Relaxed structures: Au(111) on LiTaO3(10−10) (lithium niobate structure)

The metal film is strained to fit the substrate, and the learned potential PET-MAD placed it. DFT then relaxed the substrate's upper half and the film's two nearest planes, with the rest of the film rigid.

The substrate's slab alone (12 Li, 36 O and 12 Ta atoms), relaxed in r2SCAN+rVV10:
60
Lattice="-1.7823 4.7951 0 -12.9007 -4.7951 0 0 0 30.1158" pbc="T T F"
O -6.363 -1.895 5.5
O -14.288 -0.325 5.5
Li -4.537 -1.643 6.149
Li -12.741 0.679 6.149
O -10.917 -2.257 6.429
O -5.072 1.772 6.429
O -9.426 0.166 6.499
O -2.361 0.91 6.499
Ta -0.813 -0.091 6.781
Ta -8.908 1.935 6.781
Ta -10.369 -1.19 7.727
Ta -3.961 1.321 7.727
O -8.408 -1.944 7.792
O -2.968 3.173 7.793
O -12.737 -3.861 8.012
O -4.291 -0.567 7.999
O -11.852 0.025 8
O -7.499 1.798 8.011
Li -7.583 -0.162 8.21
Li -1.18 2.362 8.211
O -10.741 -2.365 9.244
O -5.011 1.967 9.244
O -9.138 0.026 9.415
O -2.234 1.204 9.415
Ta -11.43 -4.249 9.463
Li -8.635 -3.21 9.463
Ta -4.98 -1.851 9.463
Li -2.185 -0.812 9.463
O -13.529 -1.327 9.662
O -6.443 -0.639 9.662
O -12.709 -3.585 10.748
Li -11.621 -1.556 10.655
Li -5.149 0.781 10.655
O -7.297 1.607 10.748
O -3.984 -0.784 10.822
O -11.762 0.389 10.822
Ta -8.058 -0.264 10.881
Ta -1.606 2.13 10.881
O -8.454 -2.149 11.056
O -3.137 3.299 11.056
O -13.644 -1.355 12.33
O -6.549 -0.692 12.33
O -9.201 0.368 12.346
O -2.06 0.905 12.346
O -10.869 -2.368 12.43
O -5.11 1.887 12.429
Ta -9.124 -3.37 12.495
Ta -4.442 3.786 12.495
Li -0.193 0.145 13.197
Li -8.286 2.163 13.198
Ta -12.226 -1.642 13.453
Ta -5.661 0.452 13.452
O -8.377 -2.292 13.76
O -3.172 3.457 13.76
O -4.082 -0.507 13.857
O -11.656 0.117 13.857
Li -8.442 -0.435 14.064
Li -2.011 2.008 14.064
O -12.974 -2.923 14.506
O -7.064 0.933 14.508

The strained film alone (40 Au atoms), relaxed in r2SCAN+rVV10:
40
Lattice="-1.7823 4.7951 0 -12.9007 -4.7951 0 0 0 30.1158" pbc="T T F"
Au -10.764 -2.464 16.442
Au -12.934 -0.549 16.446
Au -5.601 -0.538 16.443
Au -3.023 0.413 16.449
Au -5.2 2.33 16.442
Au -13.341 -3.432 16.47
Au -8.182 -1.503 16.453
Au -10.36 0.411 16.451
Au -7.786 1.383 16.462
Au -2.619 3.287 16.453
Au -11.706 -3.818 18.903
Au -9.129 -2.857 18.902
Au -13.89 -1.895 18.908
Au -6.548 -1.898 18.899
Au -11.307 -0.941 18.904
Au -3.968 -0.94 18.902
Au -8.729 0.022 18.903
Au -1.389 0.024 18.901
Au -6.147 0.977 18.903
Au -3.57 1.94 18.904
Au -12.253 -2.293 21.299
Au -9.673 -1.334 21.299
Au -14.434 -0.375 21.299
Au -7.093 -0.375 21.299
Au -11.854 0.584 21.299
Au -4.512 0.584 21.299
Au -9.274 1.543 21.299
Au -1.932 1.543 21.299
Au -6.694 2.502 21.299
Au -4.113 3.461 21.299
Au -13.246 -3.572 23.666
Au -10.666 -2.612 23.666
Au -8.086 -1.653 23.666
Au -12.847 -0.694 23.666
Au -5.505 -0.694 23.666
Au -10.267 0.265 23.666
Au -2.925 0.265 23.666
Au -7.687 1.224 23.666
Au -5.106 2.183 23.666
Au -2.526 3.142 23.666

The substrate's slab alone (12 Li, 36 O and 12 Ta atoms), relaxed in r2SCAN+rVV10:
60
Lattice="-1.7823 4.7951 0 -12.9007 -4.7951 0 0 0 30.1158" pbc="T T F"
O -6.363 -1.895 5.5
O -14.288 -0.325 5.5
Li -4.537 -1.643 6.149
Li -12.741 0.679 6.149
O -10.917 -2.257 6.429
O -5.072 1.772 6.429
O -9.426 0.166 6.499
O -2.361 0.91 6.499
Ta -0.813 -0.091 6.781
Ta -8.908 1.935 6.781
Ta -10.369 -1.19 7.727
Ta -3.961 1.321 7.727
O -8.408 -1.944 7.792
O -2.968 3.173 7.793
O -12.737 -3.861 8.012
O -4.291 -0.567 7.999
O -11.852 0.025 8
O -7.499 1.798 8.011
Li -7.583 -0.162 8.21
Li -1.18 2.362 8.211
O -10.741 -2.365 9.244
O -5.011 1.967 9.244
O -9.138 0.026 9.415
O -2.234 1.204 9.415
Ta -11.43 -4.249 9.463
Li -8.635 -3.21 9.463
Ta -4.98 -1.851 9.463
Li -2.185 -0.812 9.463
O -13.529 -1.327 9.662
O -6.443 -0.639 9.662
Li -11.674 -1.57 10.706
Li -5.192 0.761 10.702
O -12.727 -3.632 10.765
O -3.986 -0.806 10.825
O -11.777 0.403 10.825
O -7.34 1.631 10.765
Ta -8.08 -0.275 10.891
Ta -1.63 2.123 10.891
O -8.395 -2.165 11.079
O -3.101 3.35 11.079
O -13.569 -1.419 12.306
O -6.535 -0.599 12.305
Li -0.165 -0.029 12.294
O -9.207 0.374 12.329
O -2.063 0.898 12.33
Li -8.379 2.31 12.291
O -5.217 1.925 12.55
Ta -9.159 -3.37 12.56
O -10.933 -2.486 12.559
Ta -4.467 3.762 12.56
Ta -12.238 -1.608 13.565
Ta -5.648 0.413 13.561
O -8.403 -2.233 13.729
O -3.15 3.402 13.729
O -4.016 -0.463 13.916
O -11.563 0.116 13.915
Li -8.424 -0.396 14.186
Li -1.97 1.998 14.19
O -13.037 -2.606 14.806
O -6.907 0.662 14.798

The strained film alone (40 Au atoms), relaxed in r2SCAN+rVV10:
40
Lattice="-1.7823 4.7951 0 -12.9007 -4.7951 0 0 0 30.1158" pbc="T T F"
Au -13.276 -3.037 17.005
Au -10.696 -2.078 17.005
Au -8.116 -1.119 17.005
Au -12.877 -0.16 17.005
Au -5.536 -0.16 17.005
Au -10.297 0.799 17.005
Au -2.956 0.799 17.005
Au -7.717 1.758 17.005
Au -5.137 2.717 17.005
Au -2.557 3.676 17.005
Au -11.678 -3.393 19.471
Au -9.098 -2.434 19.471
Au -13.86 -1.475 19.471
Au -6.518 -1.475 19.471
Au -11.28 -0.516 19.471
Au -3.938 -0.516 19.471
Au -8.699 0.443 19.471
Au -1.358 0.443 19.471
Au -6.119 1.402 19.471
Au -3.539 2.361 19.471
Au -12.25 -1.839 21.861
Au -9.669 -0.881 21.861
Au -14.431 0.078 21.861
Au -7.089 0.078 21.861
Au -11.851 1.038 21.861
Au -4.509 1.038 21.861
Au -9.27 1.997 21.861
Au -1.929 1.997 21.861
Au -6.69 2.956 21.861
Au -4.11 3.915 21.861
Au -13.243 -3.118 24.228
Au -10.662 -2.159 24.228
Au -8.082 -1.2 24.228
Au -12.844 -0.241 24.228
Au -5.502 -0.241 24.228
Au -10.264 0.718 24.228
Au -2.922 0.718 24.228
Au -7.683 1.677 24.228
Au -5.103 2.636 24.228
Au -2.523 3.595 24.228
